Relaxed structures from a DFT study of a free-standing (111) film of 5 cation layers cut from monoclinic (P21/c) ZrO2; with 4 × (O replaced by NH) on each face per 49 Å² cell

They can include metastable forms, forms that only their symmetry keeps from distorting, and reference structures, such as a clean host or a free molecule. Many lattices were held, and may come from another functional. Learned potentials proposed many of the starting structures, and made any amorphous part.

A film (8 H, 8 N, 32 O and 20 Zr atoms), relaxed in r2SCAN+rVV10:
68
Lattice="7.3283 0 0 -3.1496 6.743 0 0 0 29.9" pbc="T T F"
H -0.501 6.248 6.993
H 1.849 5.278 7.216
H -2.007 5.743 7.348
H 3.637 2.244 7.412
N -1.119 6.008 7.764
N 1.854 5.347 8.235
N 3.561 2.066 8.42
O -0.232 1.035 8.49
Zr 5.245 0.635 9.182
Zr 1.696 1.094 9.172
Zr -0.053 4.81 9.402
Zr 3.27 4.11 9.465
O 1.334 3.18 9.829
O 5.29 4.249 9.786
N 0.09 6.651 10.169
O 2.952 5.89 10.511
O 5.608 1.666 10.92
O 1.079 0.969 11.199
O 3.347 3.286 11.366
O -0.124 4.377 11.597
Zr 5.339 3.409 11.953
Zr 1.396 2.926 12.052
Zr 6.564 0.213 12.203
Zr -0.475 6.504 12.234
O -2.388 5.5 12.61
O 1.495 6.631 12.844
O -0.455 2.215 13.054
O 2.367 1.495 13.327
O 1.918 4.004 13.717
O 4.719 3.259 13.996
O -0.408 5.561 14.242
O 3.492 6.693 14.418
Zr 1.564 5.721 14.79
Zr -2.326 5.237 14.864
Zr 2.837 2.543 15.036
Zr 6.275 2.059 15.11
O 4.347 1.088 15.482
O 0.918 2.219 15.658
O 3.12 4.521 15.904
O -1.408 3.776 16.183
O -1.857 6.285 16.573
O 0.964 5.566 16.846
O 6.344 1.149 17.056
O 2.898 2.28 17.29
Zr 4.424 0.824 17.697
Zr 0.986 1.276 17.666
Zr -0.886 4.854 17.848
Zr 2.499 4.371 17.947
O 0.634 3.403 18.303
O 4.491 4.494 18.534
O 2.58 0.069 18.7
O 2.229 6.114 18.98
O 4.885 1.891 19.389
N 0.419 1.13 19.731
O 2.548 3.532 20.113
O -0.825 4.6 20.071
Zr 4.567 3.671 20.435
Zr 0.562 2.971 20.498
Zr 5.741 0.403 20.718
Zr -1.187 6.686 20.727
O 3.89 0.003 21.409
N 4.277 5.714 21.479
N 5.984 2.434 21.665
N 1.628 1.773 22.135
H 4.201 5.537 22.488
H 2.517 2.038 22.551
H 5.988 2.504 22.683
H 1.012 1.533 22.907

A film (8 H, 8 N, 32 O and 20 Zr atoms), relaxed in r2SCAN+rVV10:
68
Lattice="7.3283 0 0 -3.1496 6.743 0 0 0 29.9" pbc="T T F"
H -0.526 6.308 7.019
H 1.783 5.293 7.178
H 3.586 2.169 7.426
H -1.987 5.687 7.369
N -1.116 6 7.788
N 1.835 5.361 8.196
O -0.272 1.145 8.386
N 3.557 2.033 8.444
Zr 5.276 0.655 9.132
Zr 1.603 1.115 9.173
Zr 3.273 4.104 9.419
Zr -0.052 4.765 9.378
O 1.309 3.196 9.748
O 5.303 4.246 9.703
O 0.16 6.607 10.14
O 2.962 5.9 10.431
O 5.562 1.664 10.878
N 1.132 0.926 11.145
O 3.334 3.315 11.315
O -0.141 4.381 11.528
Zr 5.325 3.402 11.942
Zr 1.388 2.874 12.009
Zr 6.608 0.215 12.147
Zr -0.497 6.51 12.238
O -2.399 5.458 12.598
O 1.5 6.61 12.783
O -0.47 2.219 13.019
O 2.411 1.501 13.314
O 1.882 3.978 13.714
O 4.714 3.247 13.972
O -0.423 5.599 14.21
O 3.495 6.688 14.378
Zr 1.568 5.716 14.735
Zr -2.335 5.226 14.847
Zr 2.832 2.543 15.024
Zr 6.272 2.044 15.085
O 4.351 1.082 15.458
O 0.917 2.185 15.632
O 3.129 4.519 15.879
O -1.391 3.771 16.145
O -1.863 6.269 16.555
O 0.967 5.553 16.81
O 6.343 1.143 17.035
O 2.899 2.27 17.267
Zr 0.987 1.261 17.641
Zr 4.424 0.807 17.668
Zr -0.88 4.842 17.822
Zr 2.501 4.362 17.922
O 0.638 3.391 18.277
O 4.497 4.473 18.505
O 2.584 0.053 18.675
O 2.234 6.102 18.952
O 4.882 1.873 19.367
N 0.423 1.116 19.707
O -0.822 4.585 20.045
O 2.55 3.523 20.089
Zr 4.571 3.654 20.408
Zr 0.566 2.957 20.473
Zr 5.743 0.389 20.693
Zr -1.185 6.67 20.703
O 0.744 6.726 21.385
N 4.281 5.7 21.454
N 5.987 2.419 21.64
N 1.634 1.759 22.11
H 2.522 2.024 22.526
H 4.204 5.521 22.462
H 5.991 2.49 22.658
H 1.017 1.519 22.881

A film (8 H, 8 N, 32 O and 20 Zr atoms), relaxed in r2SCAN+rVV10:
68
Lattice="7.3283 0 0 -3.1496 6.743 0 0 0 29.9" pbc="T T F"
H -0.515 6.252 7.008
H 1.837 5.28 7.228
H 3.624 2.242 7.425
H -2.02 5.744 7.361
N -1.133 6.009 7.779
N 1.842 5.348 8.247
N 3.548 2.066 8.434
O -0.245 1.04 8.504
Zr 5.232 0.636 9.196
Zr 1.682 1.095 9.187
Zr -0.064 4.811 9.414
Zr 3.258 4.111 9.475
O 1.324 3.181 9.841
O 5.279 4.245 9.798
N 0.079 6.65 10.182
O 2.946 5.891 10.52
O 5.593 1.663 10.936
O 1.068 0.969 11.213
O 3.334 3.296 11.379
O -0.135 4.376 11.609
Zr 5.328 3.41 11.959
Zr 1.386 2.926 12.064
Zr 6.554 0.208 12.218
Zr -0.482 6.504 12.249
O -2.394 5.5 12.624
O 1.489 6.621 12.859
O -0.466 2.212 13.066
O 2.372 1.5 13.329
O 1.889 3.997 13.739
O 4.706 3.259 14.003
O -0.417 5.575 14.262
O 3.484 6.684 14.435
Zr 1.555 5.721 14.815
Zr -2.33 5.229 14.881
Zr 2.839 2.545 15.04
Zr 6.258 2.058 15.115
O 4.35 1.088 15.492
O 0.919 2.171 15.657
O 3.105 4.515 15.912
O -1.396 3.765 16.183
O -1.874 6.271 16.596
O 0.96 5.579 16.882
O 6.338 1.16 17.082
O 2.892 2.27 17.28
Zr 0.988 1.275 17.62
Zr 4.426 0.837 17.725
Zr -0.89 4.836 17.895
Zr 2.503 4.364 17.972
O 0.643 3.355 18.291
O 4.473 4.43 18.491
O 2.54 0.115 18.722
O 2.22 6.128 19.003
O 4.864 1.862 19.444
O 0.411 1.156 19.695
O 2.533 3.585 20.127
N -0.818 4.585 20.091
Zr 0.572 3.049 20.493
Zr 4.628 3.69 20.473
Zr 5.762 0.357 20.746
Zr -1.162 6.582 20.704
O 4.279 5.747 21.271
N 0.781 6.593 21.636
N 6.011 2.362 21.671
N 1.567 1.732 22.111
H 2.445 2.035 22.524
H 3.891 0.149 22.615
H 6.105 2.452 22.684
H 0.954 1.511 22.892
